Relaxed structures from a DFT study of Ga at the Σ5 (310)[001] symmetric tilt grain boundary in fcc Ag

They can include metastable forms and reference structures, such as a clean host or a free molecule. Learned potentials proposed many of the starting structures, and made any amorphous part.

A periodic cell (Ag160Ga), relaxed in r2SCAN with the first 24 atoms held:
161
Lattice="8.2101 6.4907 0 -8.2101 6.4907 0 0 0 26.7494" pbc="T T T"
Ag -1.026 2.141 0
Ag -3.079 4.255 0
Ag 1.026 4.256 0
Ag 5.131 4.255 0
Ag -5.131 8.632 0
Ag -1.026 8.632 0
Ag 3.079 8.632 0
Ag 1.026 10.746 0
Ag -7.184 6.846 1.324
Ag -3.079 6.845 1.324
Ag 1.026 6.845 1.324
Ag 5.131 6.845 1.324
Ag -5.131 4.858 1.803
Ag -1.026 4.858 1.803
Ag 3.079 4.858 1.803
Ag -1.026 11.349 1.803
Ag -5.131 4.858 24.947
Ag -1.026 4.858 24.947
Ag 3.079 4.858 24.947
Ag -1.026 11.349 24.947
Ag -7.184 6.846 25.425
Ag -3.079 6.845 25.425
Ag 1.026 6.845 25.425
Ag 5.131 6.845 25.425
Ag -3.081 2.909 2.416
Ag 1.023 2.908 2.418
Ag -3.078 9.399 2.416
Ag 1.026 9.4 2.419
Ag -1.026 1.001 3.114
Ag -5.132 7.491 3.114
Ag -1.026 7.493 3.109
Ag 3.079 7.493 3.111
Ag -3.083 5.485 3.776
Ag 1.024 5.486 3.767
Ag 5.134 5.485 3.776
Ag 1.026 11.976 3.778
Ag -1.033 3.563 4.394
Ag 3.083 3.563 4.394
Ag -1.023 10.052 4.401
Ag 3.075 10.052 4.402
Ag 1.026 1.615 5.036
Ag -3.075 8.106 5.03
Ag 1.025 8.103 5.037
Ag 5.126 8.106 5.032
Ag 7.188 6.15 5.708
Ag -5.136 6.151 5.707
Ag -1.025 6.154 5.698
Ag 3.077 6.152 5.698
Ag 1.023 4.207 6.323
Ag -3.089 4.2 6.351
Ag 5.138 4.2 6.35
Ag 1.024 10.689 6.358
Ag -1.034 2.256 6.972
Ag -5.124 8.746 6.971
Ag -1.016 8.743 6.992
Ag 3.067 8.741 6.992
Ag -7.186 6.798 7.644
Ag -3.075 6.796 7.616
Ag 1.024 6.788 7.644
Ag 5.124 6.796 7.619
Ag -5.148 4.841 8.309
Ag -1.021 4.842 8.284
Ag 3.072 4.841 8.286
Ag -1.012 11.33 8.312
Ag -3.094 2.887 8.928
Ag 1.026 2.925 8.876
Ag -3.067 9.377 8.925
Ag 1.025 9.379 8.963
Ag -1.04 0.971 9.55
Ag -5.117 7.463 9.547
Ag -1.018 7.445 9.575
Ag 3.069 7.445 9.578
Ag -3.071 5.461 10.176
Ag 5.119 5.459 10.181
Ag 1.024 5.439 10.265
Ag 1.026 11.958 10.265
Ag -1.067 3.567 10.912
Ag 3.117 3.566 10.908
Ag -1.031 10.008 10.92
Ag 3.083 10.01 10.921
Ag 1.028 1.728 11.379
Ag -3.1 8.108 11.543
Ag 5.151 8.105 11.547
Ag 1.025 8.049 11.589
Ag -5.011 6.064 12.017
Ag -1.071 6.095 12.043
Ag 3.116 6.094 12.044
Ag 7.064 6.062 12.02
Ag 1.024 10.526 13.244
Ag -0.953 2.214 13.37
Ag -3.014 4.25 13.371
Ag 5.065 4.263 13.371
Ag 1.024 4.422 13.403
Ga -7.18 6.615 13.406
Ag -5.2 8.71 13.371
Ag -1.087 8.658 13.367
Ag 3.135 8.654 13.365
Ag -4.97 6.087 14.723
Ag -1.074 6.122 14.703
Ag 3.13 6.121 14.704
Ag 7.038 6.09 14.727
Ag 1.026 8.088 15.139
Ag -3.089 8.142 15.207
Ag 5.147 8.139 15.199
Ag 1.029 1.774 15.372
Ag -1.068 3.591 15.828
Ag 3.125 3.593 15.831
Ag -1.024 10.037 15.811
Ag 3.079 10.034 15.806
Ag 1.029 5.464 16.474
Ag 1.03 11.995 16.46
Ag -3.059 5.484 16.578
Ag 5.121 5.484 16.575
Ag -1.039 0.997 17.195
Ag -5.116 7.487 17.195
Ag -1.01 7.473 17.168
Ag 3.065 7.473 17.167
Ag -3.09 2.908 17.816
Ag -3.061 9.4 17.819
Ag 1.029 9.409 17.768
Ag 1.028 2.951 17.873
Ag -5.149 4.86 18.427
Ag -1.006 11.352 18.427
Ag -1.015 4.863 18.462
Ag 3.073 4.866 18.46
Ag -7.184 6.816 19.098
Ag -3.071 6.817 19.129
Ag 1.029 6.811 19.102
Ag 5.127 6.816 19.13
Ag -1.033 2.273 19.773
Ag -5.124 8.764 19.774
Ag -1.012 8.764 19.753
Ag 3.067 8.762 19.752
Ag -3.087 4.216 20.392
Ag 1.03 4.224 20.425
Ag 5.141 4.218 20.391
Ag 1.027 10.706 20.387
Ag -5.135 6.163 21.036
Ag -1.023 6.169 21.049
Ag 7.189 6.164 21.036
Ag 3.078 6.169 21.052
Ag 1.028 1.625 21.709
Ag -3.073 8.12 21.715
Ag 1.027 8.117 21.712
Ag 5.128 8.118 21.716
Ag -1.024 10.063 22.346
Ag 3.076 10.062 22.345
Ag -1.031 3.572 22.353
Ag 3.086 3.573 22.353
Ag -3.08 5.494 22.97
Ag 1.029 5.496 22.98
Ag 5.136 5.494 22.969
Ag 1.027 11.984 22.968
Ag -1.026 1.005 23.636
Ag -5.131 7.497 23.636
Ag -1.026 7.5 23.641
Ag 3.078 7.5 23.642
Ag -3.079 2.912 24.33
Ag 1.028 2.912 24.327
Ag -3.075 9.403 24.331
Ag 1.027 9.404 24.329

A periodic cell (Ag159Ga), relaxed in r2SCAN with the first 24 atoms held:
160
Lattice="8.2101 6.4907 0 -8.2101 6.4907 0 0 0 26.7494" pbc="T T T"
Ag -1.026 2.141 0
Ag -3.079 4.255 0
Ag 1.026 4.256 0
Ag 5.131 4.255 0
Ag -5.131 8.632 0
Ag -1.026 8.632 0
Ag 3.079 8.632 0
Ag 1.026 10.746 0
Ag -7.184 6.846 1.324
Ag -3.079 6.845 1.324
Ag 1.026 6.845 1.324
Ag 5.131 6.845 1.324
Ag -5.131 4.858 1.803
Ag -1.026 4.858 1.803
Ag 3.079 4.858 1.803
Ag -1.026 11.349 1.803
Ag -5.131 4.858 24.947
Ag -1.026 4.858 24.947
Ag 3.079 4.858 24.947
Ag -1.026 11.349 24.947
Ag -7.184 6.846 25.425
Ag -3.079 6.845 25.425
Ag 1.026 6.845 25.425
Ag 5.131 6.845 25.425
Ag -3.08 2.913 2.428
Ag 1.023 2.913 2.428
Ag -3.082 9.403 2.427
Ag 1.026 9.404 2.427
Ag -1.027 1.007 3.125
Ag -5.133 7.497 3.125
Ag -1.027 7.499 3.123
Ag 3.08 7.497 3.125
Ag -3.081 5.497 3.788
Ag 1.024 5.496 3.788
Ag 5.13 5.497 3.787
Ag 1.025 11.988 3.788
Ag -1.027 3.575 4.419
Ag 3.076 3.577 4.415
Ag -1.027 10.069 4.414
Ag 3.08 10.067 4.414
Ag 1.024 1.631 5.057
Ag -3.081 8.124 5.051
Ag 1.025 8.123 5.051
Ag 5.131 8.123 5.057
Ag -5.134 6.173 5.728
Ag -1.027 6.173 5.723
Ag 3.081 6.172 5.729
Ag 7.182 6.173 5.726
Ag -3.081 4.225 6.375
Ag 1.024 4.224 6.376
Ag 5.127 4.224 6.373
Ag 1.025 10.716 6.372
Ag -1.028 2.276 7.021
Ag -5.134 8.774 7.011
Ag -1.027 8.774 7.007
Ag 3.079 8.774 7.011
Ag -7.19 6.82 7.67
Ag -3.081 6.83 7.656
Ag 1.025 6.831 7.658
Ag 5.133 6.819 7.673
Ag -5.14 4.876 8.338
Ag -1.026 4.875 8.323
Ag 3.084 4.875 8.339
Ag -1.028 11.36 8.328
Ag -3.077 2.927 8.974
Ag 1.022 2.926 8.971
Ag -3.08 9.431 8.973
Ag 1.023 9.432 8.974
Ag -1.025 1 9.623
Ag -5.132 7.501 9.59
Ag -1.027 7.518 9.593
Ag 3.078 7.5 9.594
Ag -3.07 5.502 10.24
Ag 1.015 5.502 10.241
Ag 5.145 5.502 10.307
Ag 1.011 11.991 10.303
Ag -1.025 3.599 10.957
Ag 3.07 3.593 10.953
Ag -1.028 10.124 10.998
Ag 3.087 10.085 10.957
Ag 1.033 1.628 11.58
Ag 5.125 8.117 11.584
Ag -3.072 8.152 11.565
Ag 1.015 8.152 11.565
Ag -5.09 6.154 12.048
Ag -1.028 6.153 12.049
Ga 7.193 6.178 12.011
Ag 3.033 6.151 12.051
Ag 5.107 4.355 13.328
Ag 1.044 10.842 13.309
Ag -1.025 2.214 13.361
Ag -3.071 4.336 13.364
Ag 1.012 4.34 13.377
Ag -5.125 8.732 13.375
Ag -1.03 8.713 13.388
Ag 3.07 8.728 13.374
Ag 7.179 6.1 14.561
Ag -5.126 6.126 14.694
Ag -1.03 6.125 14.697
Ag 3.079 6.127 14.695
Ag 1.03 1.622 15.165
Ag -3.081 8.117 15.181
Ag 1.026 8.115 15.178
Ag 5.129 8.111 15.161
Ag -1.028 3.567 15.787
Ag 3.082 3.575 15.802
Ag -1.03 10.068 15.801
Ag 3.074 10.064 15.8
Ag -3.079 5.477 16.494
Ag 1.025 5.478 16.491
Ag 5.152 5.481 16.466
Ag 1.005 11.971 16.461
Ag -1.03 0.967 17.106
Ag -5.138 7.479 17.154
Ag -1.028 7.483 17.157
Ag 3.08 7.479 17.153
Ag -3.073 2.907 17.77
Ag 1.02 2.908 17.772
Ag -3.081 9.407 17.782
Ag 1.026 9.406 17.781
Ag -5.139 4.858 18.414
Ag -1.027 4.858 18.417
Ag 3.082 4.86 18.414
Ag -1.028 11.349 18.421
Ag -7.191 6.807 19.079
Ag -3.081 6.812 19.09
Ag 1.027 6.811 19.089
Ag 5.136 6.806 19.08
Ag -1.027 2.261 19.722
Ag -5.137 8.761 19.737
Ag -1.027 8.762 19.741
Ag 3.081 8.76 19.736
Ag -3.077 4.21 20.37
Ag 1.026 4.211 20.372
Ag 5.13 4.213 20.377
Ag 1.028 10.703 20.377
Ag -5.133 6.162 21.02
Ag -1.027 6.163 21.022
Ag 3.079 6.163 21.022
Ag 7.183 6.161 21.024
Ag 1.025 1.623 21.692
Ag -3.08 8.115 21.696
Ag 1.028 8.115 21.696
Ag 5.134 8.112 21.691
Ag -1.027 3.569 22.33
Ag 3.076 3.57 22.335
Ag -1.027 10.06 22.338
Ag 3.08 10.06 22.335
Ag -3.077 5.492 22.959
Ag 1.027 5.492 22.959
Ag 5.132 5.492 22.962
Ag 1.028 11.982 22.962
Ag -1.026 1.003 23.626
Ag -5.132 7.493 23.625
Ag -1.027 7.492 23.625
Ag 3.079 7.494 23.625
Ag -3.075 2.912 24.319
Ag 1.027 2.912 24.32
Ag -3.077 9.402 24.321
Ag 1.027 9.402 24.322

A periodic cell (Ag159Ga), relaxed in r2SCAN with the first 24 atoms held:
160
Lattice="8.2101 6.4907 0 -8.2101 6.4907 0 0 0 26.7494" pbc="T T T"
Ag -1.026 2.141 0
Ag -3.079 4.255 0
Ag 1.026 4.256 0
Ag 5.131 4.255 0
Ag -5.131 8.632 0
Ag -1.026 8.632 0
Ag 3.079 8.632 0
Ag 1.026 10.746 0
Ag -7.184 6.846 1.324
Ag -3.079 6.845 1.324
Ag 1.026 6.845 1.324
Ag 5.131 6.845 1.324
Ag -5.131 4.858 1.803
Ag -1.026 4.858 1.803
Ag 3.079 4.858 1.803
Ag -1.026 11.349 1.803
Ag -5.131 4.858 24.947
Ag -1.026 4.858 24.947
Ag 3.079 4.858 24.947
Ag -1.026 11.349 24.947
Ag -7.184 6.846 25.425
Ag -3.079 6.845 25.425
Ag 1.026 6.845 25.425
Ag 5.131 6.845 25.425
Ag -3.08 2.911 2.427
Ag 1.026 2.911 2.428
Ag -3.078 9.403 2.427
Ag 1.025 9.403 2.426
Ag -1.026 1.004 3.127
Ag -5.132 7.496 3.124
Ag -1.026 7.496 3.124
Ag 3.079 7.496 3.123
Ag -3.081 5.494 3.787
Ag 1.026 5.495 3.787
Ag 5.132 5.494 3.789
Ag 1.023 11.984 3.79
Ag -1.028 3.575 4.412
Ag 3.081 3.574 4.415
Ag -1.026 10.064 4.415
Ag 3.076 10.064 4.415
Ag 1.025 1.627 5.056
Ag -3.079 8.118 5.052
Ag 1.024 8.119 5.053
Ag 5.128 8.119 5.055
Ag -5.134 6.167 5.726
Ag -1.028 6.167 5.724
Ag 3.08 6.167 5.724
Ag 7.183 6.165 5.734
Ag -3.085 4.219 6.371
Ag 1.026 4.219 6.37
Ag 5.132 4.217 6.379
Ag 1.021 10.707 6.379
Ag -1.028 2.279 7.006
Ag -5.126 8.767 7.014
Ag -1.028 8.766 7.013
Ag 3.072 8.768 7.014
Ag -7.184 6.818 7.664
Ag -3.082 6.817 7.66
Ag 1.023 6.819 7.658
Ag 5.126 6.82 7.661
Ag -5.14 4.867 8.332
Ag -1.029 4.869 8.327
Ag 3.082 4.868 8.329
Ag -1.028 11.344 8.346
Ag -3.088 2.926 8.961
Ag 1.029 2.926 8.962
Ag -3.071 9.404 8.992
Ag 1.012 9.404 8.992
Ag -1.027 1.004 9.579
Ag -5.122 7.494 9.605
Ag -1.028 7.489 9.597
Ag 3.064 7.496 9.603
Ag -3.087 5.495 10.261
Ag 1.029 5.497 10.258
Ag 5.138 5.484 10.258
Ag 1.013 11.972 10.26
Ag -1.028 3.592 10.938
Ag 3.083 3.582 10.95
Ag 3.069 10.072 10.949
Ag -1.027 10.059 11.037
Ag 1.013 1.64 11.554
Ag -3.066 8.129 11.649
Ag 5.139 8.132 11.553
Ag 1.008 8.129 11.65
Ag -5.152 6.138 12.052
Ag -1.028 6.141 12.054
Ag 3.09 6.138 12.051
Ag 7.179 6.167 12.05
Ag -1.028 2.264 13.37
Ag 5.158 4.314 13.381
Ag -3.081 4.38 13.379
Ag 1.024 4.381 13.376
Ag -5.183 8.738 13.37
Ga -1.027 8.703 13.371
Ag 3.127 8.738 13.37
Ag 0.993 10.808 13.379
Ag -5.145 6.142 14.695
Ag -1.027 6.143 14.693
Ag 3.1 6.138 14.693
Ag 7.187 6.168 14.696
Ag -3.063 8.132 15.095
Ag 1.013 8.129 15.095
Ag 1.016 1.642 15.191
Ag 5.142 8.133 15.19
Ag -1.026 10.06 15.708
Ag -1.028 3.591 15.806
Ag 3.087 3.579 15.795
Ag 3.072 10.072 15.796
Ag -3.084 5.497 16.486
Ag 1.034 5.495 16.482
Ag 5.144 5.482 16.485
Ag 1.019 11.973 16.486
Ag -5.121 7.496 17.144
Ag 3.068 7.495 17.143
Ag -1.026 1.005 17.169
Ag -1.029 7.491 17.151
Ag -3.083 2.927 17.784
Ag 1.034 2.928 17.783
Ag -3.066 9.405 17.753
Ag 1.016 9.405 17.752
Ag -5.138 4.868 18.417
Ag -1.026 4.87 18.419
Ag 3.085 4.866 18.414
Ag -1.027 11.344 18.4
Ag -7.18 6.818 19.083
Ag -3.08 6.819 19.087
Ag 1.027 6.819 19.087
Ag 5.13 6.817 19.084
Ag -1.026 2.281 19.742
Ag -5.126 8.768 19.735
Ag -1.027 8.765 19.735
Ag 3.072 8.768 19.733
Ag -3.081 4.221 20.375
Ag 1.03 4.222 20.376
Ag 5.135 4.216 20.367
Ag 1.022 10.707 20.367
Ag -5.134 6.169 21.022
Ag -1.026 6.169 21.024
Ag 3.08 6.168 21.021
Ag 7.185 6.166 21.013
Ag 1.028 1.629 21.693
Ag -3.078 8.119 21.696
Ag 1.027 8.117 21.696
Ag 5.132 8.119 21.692
Ag -1.027 3.575 22.337
Ag 3.08 3.573 22.334
Ag -1.026 10.063 22.334
Ag 3.077 10.065 22.334
Ag -3.079 5.495 22.961
Ag 1.029 5.495 22.961
Ag 5.135 5.495 22.957
Ag 1.027 11.986 22.958
Ag -1.026 1.005 23.623
Ag -5.132 7.496 23.625
Ag -1.026 7.496 23.627
Ag 3.079 7.497 23.625
Ag -3.077 2.913 24.32
Ag 1.027 2.913 24.32
Ag -3.079 9.403 24.321
Ag 1.028 9.403 24.321

A periodic cell (Ag159Ga), relaxed in r2SCAN with the first 24 atoms held:
160
Lattice="8.2101 6.4907 0 -8.2101 6.4907 0 0 0 26.7494" pbc="T T T"
Ag -1.026 2.141 0
Ag -3.079 4.255 0
Ag 1.026 4.256 0
Ag 5.131 4.255 0
Ag -5.131 8.632 0
Ag -1.026 8.632 0
Ag 3.079 8.632 0
Ag 1.026 10.746 0
Ag -7.184 6.846 1.324
Ag -3.079 6.845 1.324
Ag 1.026 6.845 1.324
Ag 5.131 6.845 1.324
Ag -5.131 4.858 1.803
Ag -1.026 4.858 1.803
Ag 3.079 4.858 1.803
Ag -1.026 11.349 1.803
Ag -5.131 4.858 24.947
Ag -1.026 4.858 24.947
Ag 3.079 4.858 24.947
Ag -1.026 11.349 24.947
Ag -7.184 6.846 25.425
Ag -3.079 6.845 25.425
Ag 1.026 6.845 25.425
Ag 5.131 6.845 25.425
Ag -3.081 2.911 2.427
Ag 1.024 2.911 2.427
Ag -3.079 9.403 2.424
Ag 1.026 9.402 2.425
Ag -1.028 1.003 3.125
Ag -5.132 7.496 3.121
Ag -1.027 7.496 3.12
Ag 3.079 7.495 3.124
Ag -3.081 5.493 3.787
Ag 1.024 5.492 3.784
Ag 5.129 5.494 3.786
Ag 1.024 11.983 3.784
Ag -1.029 3.571 4.413
Ag 3.078 3.574 4.412
Ag -1.028 10.063 4.411
Ag 3.077 10.062 4.414
Ag -3.082 8.121 5.047
Ag 1.021 8.117 5.049
Ag 1.025 1.625 5.05
Ag 5.128 8.118 5.053
Ag -5.135 6.164 5.721
Ag -1.028 6.166 5.718
Ag 3.075 6.168 5.723
Ag 7.184 6.166 5.725
Ag -3.083 4.213 6.371
Ag 1.024 4.216 6.368
Ag 5.128 4.219 6.37
Ag 1.02 10.705 6.368
Ag -1.02 2.273 7.011
Ag -5.132 8.766 7.009
Ag -1.031 8.767 7.007
Ag 3.069 8.763 7.008
Ag -3.083 6.813 7.639
Ag -7.183 6.815 7.661
Ag 1.015 6.816 7.661
Ag 5.13 6.821 7.651
Ag -5.147 4.858 8.324
Ag -1.02 4.862 8.323
Ag 3.07 4.872 8.327
Ag -1.022 11.359 8.328
Ag -3.081 2.913 8.958
Ag 1.035 2.919 8.979
Ag -3.084 9.411 8.968
Ag 1.01 9.41 8.976
Ag -1.01 1.005 9.598
Ag -5.135 7.487 9.595
Ag -1.03 7.49 9.592
Ag 3.058 7.497 9.594
Ag -3.085 5.477 10.219
Ag 5.129 5.515 10.231
Ag 1.017 5.495 10.28
Ag 1.026 11.986 10.279
Ag -1.018 3.58 10.942
Ag 3.097 3.591 10.945
Ag -1.053 10.081 10.943
Ag 3.064 10.069 10.941
Ga -3.083 8.095 11.463
Ag 1.047 1.637 11.626
Ag 0.998 8.131 11.619
Ag 5.127 8.138 11.559
Ag -1.091 6.133 12.048
Ag -5.078 6.127 12.053
Ag 3.091 6.148 12.051
Ag 7.163 6.146 12.054
Ag 1.07 4.312 13.308
Ag -4.961 8.7 13.325
Ag -1.194 8.706 13.327
Ag 0.978 10.81 13.339
Ag -1.044 2.255 13.37
Ag 3.086 8.743 13.368
Ag -3.086 4.341 13.454
Ag 5.13 4.464 13.5
Ag -5.156 6.12 14.701
Ag -0.997 6.114 14.696
Ag 3.039 6.168 14.699
Ag 7.227 6.172 14.701
Ag 1.079 1.666 15.102
Ag 0.975 8.154 15.107
Ag 5.129 8.123 15.179
Ag -3.077 8.076 15.259
Ag -1.009 3.565 15.806
Ag 3.093 3.586 15.761
Ag -1.039 10.079 15.764
Ag 3.059 10.059 15.803
Ag -3.078 5.46 16.487
Ag 1.032 5.491 16.508
Ag 5.132 5.501 16.473
Ag 1.023 11.984 16.508
Ag -1.008 1.006 17.155
Ag -5.144 7.487 17.162
Ag -1.016 7.484 17.16
Ag 3.059 7.496 17.154
Ag -3.078 2.911 17.783
Ag 1.041 2.918 17.768
Ag -3.078 9.421 17.787
Ag 1.013 9.41 17.768
Ag -5.133 4.861 18.422
Ag -1.025 4.86 18.422
Ag 3.085 4.865 18.414
Ag -1.032 11.358 18.416
Ag -7.183 6.818 19.1
Ag -3.079 6.815 19.084
Ag 1.026 6.816 19.099
Ag 5.132 6.816 19.083
Ag -1.023 2.275 19.74
Ag -5.13 8.766 19.743
Ag -1.028 8.766 19.741
Ag 3.075 8.767 19.739
Ag -3.078 4.217 20.376
Ag 1.03 4.215 20.374
Ag 5.133 4.219 20.38
Ag 1.023 10.707 20.374
Ag -5.13 6.167 21.026
Ag -1.028 6.166 21.025
Ag 3.082 6.167 21.024
Ag 7.182 6.168 21.025
Ag 1.028 1.629 21.7
Ag -3.078 8.117 21.696
Ag 1.027 8.119 21.7
Ag 5.133 8.118 21.694
Ag -1.027 3.572 22.337
Ag 3.079 3.572 22.34
Ag -1.026 10.064 22.339
Ag 3.079 10.064 22.336
Ag -3.078 5.493 22.963
Ag 1.028 5.494 22.961
Ag 5.133 5.495 22.963
Ag 1.028 11.985 22.961
Ag -1.027 1.005 23.627
Ag -5.131 7.496 23.629
Ag -1.027 7.496 23.628
Ag 3.079 7.496 23.626
Ag -3.078 2.912 24.321
Ag 1.026 2.913 24.323
Ag -3.077 9.403 24.323
Ag 1.029 9.402 24.323

A periodic cell (Ag159Ga), relaxed in r2SCAN with the first 24 atoms held:
160
Lattice="8.2101 6.4907 0 -8.2101 6.4907 0 0 0 26.7494" pbc="T T T"
Ag -1.026 2.141 0
Ag -3.079 4.255 0
Ag 1.026 4.256 0
Ag 5.131 4.255 0
Ag -5.131 8.632 0
Ag -1.026 8.632 0
Ag 3.079 8.632 0
Ag 1.026 10.746 0
Ag -7.184 6.846 1.324
Ag -3.079 6.845 1.324
Ag 1.026 6.845 1.324
Ag 5.131 6.845 1.324
Ag -5.131 4.858 1.803
Ag -1.026 4.858 1.803
Ag 3.079 4.858 1.803
Ag -1.026 11.349 1.803
Ag -5.131 4.858 24.947
Ag -1.026 4.858 24.947
Ag 3.079 4.858 24.947
Ag -1.026 11.349 24.947
Ag -7.184 6.846 25.425
Ag -3.079 6.845 25.425
Ag 1.026 6.845 25.425
Ag 5.131 6.845 25.425
Ag -3.079 2.908 2.426
Ag 1.021 2.907 2.427
Ag -3.082 9.399 2.424
Ag 1.028 9.399 2.424
Ag -1.027 0.994 3.127
Ag -5.134 7.489 3.123
Ag -1.027 7.491 3.122
Ag 3.081 7.489 3.121
Ag -3.08 5.485 3.784
Ag 1.023 5.485 3.784
Ag 5.129 5.485 3.785
Ag 1.026 11.974 3.784
Ag -1.028 3.558 4.413
Ag 3.074 3.561 4.412
Ag -1.027 10.055 4.405
Ag 3.083 10.053 4.41
Ag -3.085 8.106 5.046
Ag 1.029 8.108 5.044
Ag 1.02 1.608 5.053
Ag 5.134 8.101 5.051
Ag -5.133 6.149 5.72
Ag 7.183 6.143 5.729
Ag -1.027 6.151 5.715
Ag 3.079 6.15 5.719
Ag -3.076 4.198 6.367
Ag 1.02 4.198 6.369
Ag 5.125 4.198 6.368
Ag 1.029 10.69 6.366
Ag -1.025 2.246 7.015
Ag -5.144 8.741 7.006
Ag -1.027 8.746 6.986
Ag 3.09 8.744 7.005
Ag -3.085 6.799 7.644
Ag 1.027 6.801 7.645
Ag -7.191 6.786 7.667
Ag 5.135 6.788 7.667
Ag -5.121 4.842 8.32
Ag -1.027 4.848 8.32
Ag 3.067 4.841 8.321
Ag -1.026 11.324 8.33
Ag -3.06 2.892 8.969
Ag 1.006 2.891 8.971
Ag -3.097 9.381 8.951
Ag 1.041 9.382 8.951
Ag -1.025 0.958 9.625
Ag -5.142 7.462 9.593
Ag -1.028 7.48 9.575
Ag 3.088 7.462 9.593
Ag -3.064 5.488 10.242
Ag 1.008 5.486 10.241
Ag 5.114 5.417 10.264
Ag 1.042 11.911 10.262
Ga -1.021 10.01 10.825
Ag 3.018 3.558 10.938
Ag 3.141 10.05 10.936
Ag -1.027 3.572 10.968
Ag 1.006 1.55 11.575
Ag 5.149 8.039 11.575
Ag -3.082 8.154 11.56
Ag 1.028 8.152 11.556
Ag -1.029 6.16 12.049
Ag 7.182 5.929 12.053
Ag -5.103 6.117 12.054
Ag 3.047 6.115 12.053
Ag -1.027 8.922 13.278
Ag -1.028 2.178 13.354
Ag -3.044 4.352 13.381
Ag 0.987 4.351 13.391
Ag -5.15 8.731 13.358
Ag 3.098 8.732 13.356
Ag 5.04 4.401 13.522
Ag 1.118 10.895 13.531
Ag -5.083 6.188 14.704
Ag -1.027 6.217 14.683
Ag 3.037 6.185 14.704
Ag 7.185 6.167 14.7
Ag -3.052 8.186 15.136
Ag 1.001 8.184 15.135
Ag 1.028 1.655 15.179
Ag 5.131 8.144 15.179
Ag -1.026 3.617 15.75
Ag 3.065 3.608 15.784
Ag -1.028 10.104 15.803
Ag 3.091 10.1 15.783
Ag -3.058 5.524 16.494
Ag 1.006 5.524 16.493
Ag 5.118 5.516 16.484
Ag 1.042 12.008 16.485
Ag -1.026 1.029 17.155
Ag -5.119 7.526 17.155
Ag -1.028 7.525 17.161
Ag 3.063 7.524 17.156
Ag -3.073 2.947 17.771
Ag 1.024 2.948 17.772
Ag -3.081 9.442 17.776
Ag 1.029 9.44 17.776
Ag -5.124 4.89 18.414
Ag -1.026 4.884 18.418
Ag 3.07 4.89 18.415
Ag -1.026 11.384 18.414
Ag -7.178 6.838 19.084
Ag -3.076 6.842 19.094
Ag 1.023 6.841 19.093
Ag 5.128 6.837 19.084
Ag -1.026 2.292 19.739
Ag -5.133 8.788 19.739
Ag -1.027 8.792 19.74
Ag 3.079 8.787 19.739
Ag -3.076 4.235 20.375
Ag 1.025 4.235 20.375
Ag 5.129 4.237 20.374
Ag 1.029 10.728 20.373
Ag -5.13 6.183 21.024
Ag -1.026 6.184 21.026
Ag 3.077 6.183 21.024
Ag 7.184 6.183 21.022
Ag 1.028 1.639 21.694
Ag -3.078 8.134 21.697
Ag 1.027 8.133 21.698
Ag 5.133 8.131 21.695
Ag -1.026 3.583 22.336
Ag 3.077 3.584 22.337
Ag -1.027 10.075 22.337
Ag 3.08 10.075 22.336
Ag -3.076 5.503 22.961
Ag 1.027 5.503 22.961
Ag 5.133 5.503 22.96
Ag 1.029 11.993 22.96
Ag -1.026 1.011 23.626
Ag -5.132 7.502 23.628
Ag -1.027 7.504 23.629
Ag 3.079 7.503 23.628
Ag -3.077 2.916 24.321
Ag 1.026 2.916 24.32
Ag -3.079 9.407 24.321
Ag 1.027 9.406 24.322
